Relaxed point defects in Sc4SSe3Cl4 (Cmm2)

Each is one defect in a periodic cell, named by the atoms that it adds and removes. Nearby atoms may have rearranged, and its site needn't be the most stable one. Unless it was free, the lattice is the bulk crystal's, which may come from another functional.

One Se vacancy (Cl16S4Sc16Se11, charge +2), relaxed in r2SCAN+rVV10:
47
Lattice="-7.4481 0 7.3832 7.4481 0 7.3832 0 10.5756 0" pbc="T T T"
S 0.002 0 0.711
Sc 0.003 2.378 1.187
Sc 0.001 8.198 1.188
Cl -1.829 2.779 2.76
Cl 1.835 2.776 2.761
Cl -1.832 7.799 2.762
Cl 1.833 7.796 2.761
Cl -3.532 5.286 4.478
Cl 3.536 5.29 4.477
Cl -3.705 -0.001 4.615
Cl 0.002 10.574 4.631
Cl 3.708 10.574 4.616
Cl 0.002 5.288 4.657
Sc -5.313 5.289 6.028
Sc 5.314 5.287 6.03
Sc -5.539 0.001 6.234
Sc 5.543 10.574 6.234
Sc -1.847 0.002 6.338
Sc 1.848 10.574 6.339
Sc -1.782 5.29 6.385
Sc 1.788 5.286 6.385
Se -1.862 2.647 6.531
Se 1.865 2.644 6.532
Se -1.862 7.933 6.533
Se 1.865 7.93 6.532
Se -5.669 2.714 6.587
Se 5.674 2.713 6.589
Se -5.671 7.862 6.59
Se 5.672 7.861 6.59
S -3.786 5.285 8.04
S 3.789 5.288 8.043
S 0.001 -0.001 8.151
Se 3.774 0.001 8.255
Se 0.003 5.287 8.347
Se -3.77 10.572 8.255
Sc 0.001 2.559 8.501
Sc -3.718 2.702 8.465
Sc 3.72 2.703 8.466
Sc -3.717 7.872 8.465
Sc 3.72 7.874 8.466
Sc 0.002 8.015 8.501
Cl -1.88 2.663 10.157
Cl 1.883 2.663 10.156
Cl -1.88 7.912 10.156
Cl 1.883 7.911 10.158
Cl 0.001 10.574 11.995
Cl 0 5.288 12.147

One Se vacancy (Cl16S4Sc16Se11), loosely relaxed in r2SCAN+rVV10:
47
Lattice="-7.4481 0 7.3832 7.4481 0 7.3832 0 10.5756 0" pbc="T T T"
S 0.001 0.002 0.789
Sc -0.001 2.532 1.066
Sc 0.004 8.045 1.066
Cl -1.834 2.776 2.733
Cl 1.834 2.781 2.733
Cl -1.83 7.798 2.731
Cl 1.835 7.802 2.731
Cl 0.001 0 4.627
Cl -3.736 5.294 4.603
Cl 3.736 5.283 4.603
Cl -3.718 0.006 4.678
Cl 0 5.289 4.685
Cl 3.719 10.571 4.677
Sc -5.619 0 6.337
Sc -1.85 0.002 6.339
Sc 1.852 -0.001 6.338
Sc 5.62 0.002 6.338
Sc -5.583 5.285 6.271
Sc -1.89 5.291 6.341
Sc 1.891 5.286 6.341
Sc 5.584 5.291 6.271
Se -1.86 2.645 6.524
Se 1.861 2.644 6.523
Se -5.592 2.662 6.524
Se 5.595 2.661 6.525
Se -5.594 7.917 6.525
Se -1.859 7.934 6.523
Se 1.862 7.932 6.525
Se 5.596 7.915 6.524
S -3.769 5.288 8.123
S 3.771 5.289 8.123
S 0.001 0.002 8.159
Se 0.001 5.289 8.248
Se -3.734 0 8.277
Se 3.736 0.001 8.278
Sc 0 2.574 8.481
Sc -3.737 2.714 8.455
Sc 3.736 2.718 8.454
Sc -3.734 7.86 8.454
Sc 3.74 7.864 8.456
Sc 0.001 8.005 8.482
Cl -1.87 2.658 10.136
Cl 1.87 2.656 10.136
Cl -1.868 7.922 10.137
Cl 1.872 7.921 10.136
Cl 0 0.001 12.005
Cl 0 5.289 11.998

One Se vacancy (Cl16S4Sc16Se11, charge +1, atomic moments summing to 0.5 μB), relaxed in r2SCAN+rVV10:
47
Lattice="-7.4481 0 7.3832 7.4481 0 7.3832 0 10.5756 0" pbc="T T T"
S 0.001 0.002 0.764
Sc -0.002 2.46 1.129
Sc 0.004 8.119 1.13
Cl -1.836 2.79 2.749
Cl 1.836 2.795 2.746
Cl -1.834 7.783 2.746
Cl 1.838 7.788 2.749
Cl -3.63 5.293 4.548
Cl 3.633 5.285 4.549
Cl -3.715 0.003 4.643
Cl 0.001 0.001 4.636
Cl 3.717 10.573 4.643
Cl 0.001 5.289 4.661
Sc -5.434 5.286 6.147
Sc 5.436 5.292 6.149
Sc -5.572 -0.001 6.296
Sc -1.856 0.001 6.338
Sc 1.857 0.001 6.338
Sc 5.574 0.002 6.296
Sc -1.823 5.289 6.368
Sc 1.824 5.288 6.368
Se -1.86 2.644 6.527
Se 1.862 2.644 6.528
Se -1.86 7.933 6.528
Se 1.861 7.934 6.527
Se -5.627 2.68 6.553
Se 5.629 2.682 6.554
Se -5.628 7.895 6.554
Se 5.629 7.897 6.554
S -3.769 5.289 8.082
S 3.771 5.289 8.082
S 0.001 0.002 8.153
Se -3.75 0.001 8.285
Se 3.751 0.001 8.285
Se 0.001 5.289 8.314
Sc -0.001 2.566 8.494
Sc -3.725 2.707 8.462
Sc 3.727 2.707 8.462
Sc -3.725 7.87 8.462
Sc 3.726 7.871 8.462
Sc 0.002 8.013 8.494
Cl -1.876 2.661 10.149
Cl 1.876 2.66 10.147
Cl -1.874 7.917 10.146
Cl 1.877 7.917 10.15
Cl 0.001 0.001 12.019
Cl 0.001 5.29 12.061

One Se vacancy (Cl16S4Sc16Se11, charge +2), relaxed in HSE06:
47
Lattice="-7.4481 0 7.3832 7.4481 0 7.3832 0 10.5756 0" pbc="T T T"
S 0.001 0 0.691
Sc 0.001 2.368 1.186
Sc 0.002 8.208 1.187
Cl -1.824 2.779 2.749
Cl 1.828 2.777 2.748
Cl -1.825 7.799 2.749
Cl 1.827 7.796 2.749
Cl -3.518 5.288 4.475
Cl 3.522 5.288 4.477
Cl -3.701 0.001 4.631
Cl 0.001 -0.001 4.644
Cl 3.704 -0.001 4.63
Cl 0.002 5.287 4.664
Sc -5.286 5.287 6.028
Sc 5.29 5.287 6.029
Sc -5.539 0 6.236
Sc 5.542 -0.001 6.236
Sc -1.842 0 6.342
Sc 1.846 0 6.342
Sc -1.785 5.288 6.383
Sc 1.787 5.287 6.383
Se -1.859 2.645 6.546
Se 1.864 2.646 6.546
Se -1.86 7.929 6.546
Se 1.863 7.93 6.546
Se -5.675 2.714 6.6
Se 5.679 2.715 6.601
Se -5.676 7.859 6.602
Se 5.678 7.86 6.601
S -3.782 5.288 8.039
S 3.785 5.288 8.04
S 0.002 -0.001 8.144
Se -3.773 0 8.241
Se 3.776 0 8.242
Se 0.001 5.287 8.332
Sc 0.002 2.558 8.5
Sc -3.723 2.707 8.46
Sc 3.726 2.706 8.461
Sc -3.723 7.87 8.461
Sc 3.726 7.869 8.462
Sc 0.001 8.016 8.5
Cl -1.887 2.658 10.136
Cl 1.89 2.657 10.136
Cl -1.887 7.917 10.136
Cl 1.889 7.918 10.137
Cl 0.001 0 12.013
Cl 0.002 5.287 12.202

One Se vacancy (Cl16S4Sc16Se11, charge +1, atomic moments summing to 0.5 μB), relaxed in HSE06:
47
Lattice="-7.4481 0 7.3832 7.4481 0 7.3832 0 10.5756 0" pbc="T T T"
S 0.001 0.001 0.74
Sc 0 2.462 1.11
Sc 0.002 8.117 1.11
Cl -1.823 2.792 2.727
Cl 1.824 2.797 2.726
Cl -1.822 7.781 2.727
Cl 1.825 7.786 2.727
Cl -3.663 5.291 4.582
Cl 3.664 5.287 4.582
Cl -3.716 0.003 4.662
Cl 0.001 0.001 4.657
Cl 3.718 -0.001 4.662
Cl 0.001 5.289 4.671
Sc -5.464 5.286 6.192
Sc 5.465 5.291 6.193
Sc -5.575 0 6.295
Sc -1.853 0.001 6.347
Sc 1.855 0.001 6.347
Sc 5.576 0.002 6.295
Sc -1.837 5.29 6.363
Sc 1.839 5.288 6.363
Se -1.864 2.647 6.54
Se 1.865 2.646 6.541
Se -1.863 7.931 6.541
Se 1.866 7.931 6.541
Se -5.636 2.677 6.556
Se 5.639 2.68 6.557
Se -5.638 7.898 6.558
Se 5.638 7.901 6.556
S 0.001 0.001 8.146
S -3.771 5.289 8.094
S 3.773 5.289 8.094
Se -3.757 0.001 8.265
Se 3.758 0.001 8.265
Se 0.001 5.289 8.294
Sc 0 2.569 8.485
Sc -3.732 2.711 8.458
Sc 3.733 2.712 8.458
Sc -3.731 7.866 8.458
Sc 3.734 7.867 8.459
Sc 0.002 8.009 8.485
Cl -1.88 2.65 10.124
Cl 1.881 2.651 10.123
Cl -1.879 7.927 10.123
Cl 1.882 7.927 10.124
Cl 0.001 0.001 12.023
Cl 0.001 5.288 12.086

One Se vacancy (Cl16S4Sc16Se11), relaxed in HSE06:
47
Lattice="-7.4481 0 7.3832 7.4481 0 7.3832 0 10.5756 0" pbc="T T T"
S 0.001 0.001 0.776
Sc -0.001 2.542 1.048
Sc 0.002 8.036 1.049
Cl -1.826 2.777 2.71
Cl 1.827 2.784 2.709
Cl -1.825 7.794 2.711
Cl 1.828 7.801 2.71
Cl -3.735 5.293 4.641
Cl 3.737 5.285 4.641
Cl -3.725 0.004 4.684
Cl 0.001 0.001 4.661
Cl 0.001 5.289 4.672
Cl 3.727 10.573 4.684
Sc -1.863 0.002 6.348
Sc 1.864 0 6.348
Sc 5.614 0.003 6.347
Sc -5.593 5.285 6.309
Sc -1.878 5.291 6.342
Sc 1.88 5.287 6.342
Sc 5.595 5.293 6.309
Sc -5.612 10.575 6.347
Se -1.864 2.647 6.526
Se 1.865 2.645 6.526
Se -5.592 2.66 6.52
Se 5.595 2.662 6.522
Se -5.593 7.916 6.522
Se -1.863 7.932 6.526
Se 1.865 7.931 6.527
Se 5.593 7.918 6.52
S 0.001 0.001 8.142
S -3.758 5.289 8.126
S 3.76 5.289 8.126
Se -3.74 0.001 8.285
Se 3.742 0.001 8.285
Se 0.001 5.289 8.263
Sc -3.738 2.715 8.449
Sc 3.737 2.717 8.448
Sc -3.736 7.861 8.448
Sc 3.74 7.863 8.449
Sc 0 2.579 8.465
Sc 0.002 7.999 8.465
Cl -1.871 2.65 10.11
Cl 1.872 2.649 10.108
Cl -1.871 7.928 10.108
Cl 1.873 7.927 10.11
Cl 0.001 0.001 12.03
Cl 0.001 5.288 12.036
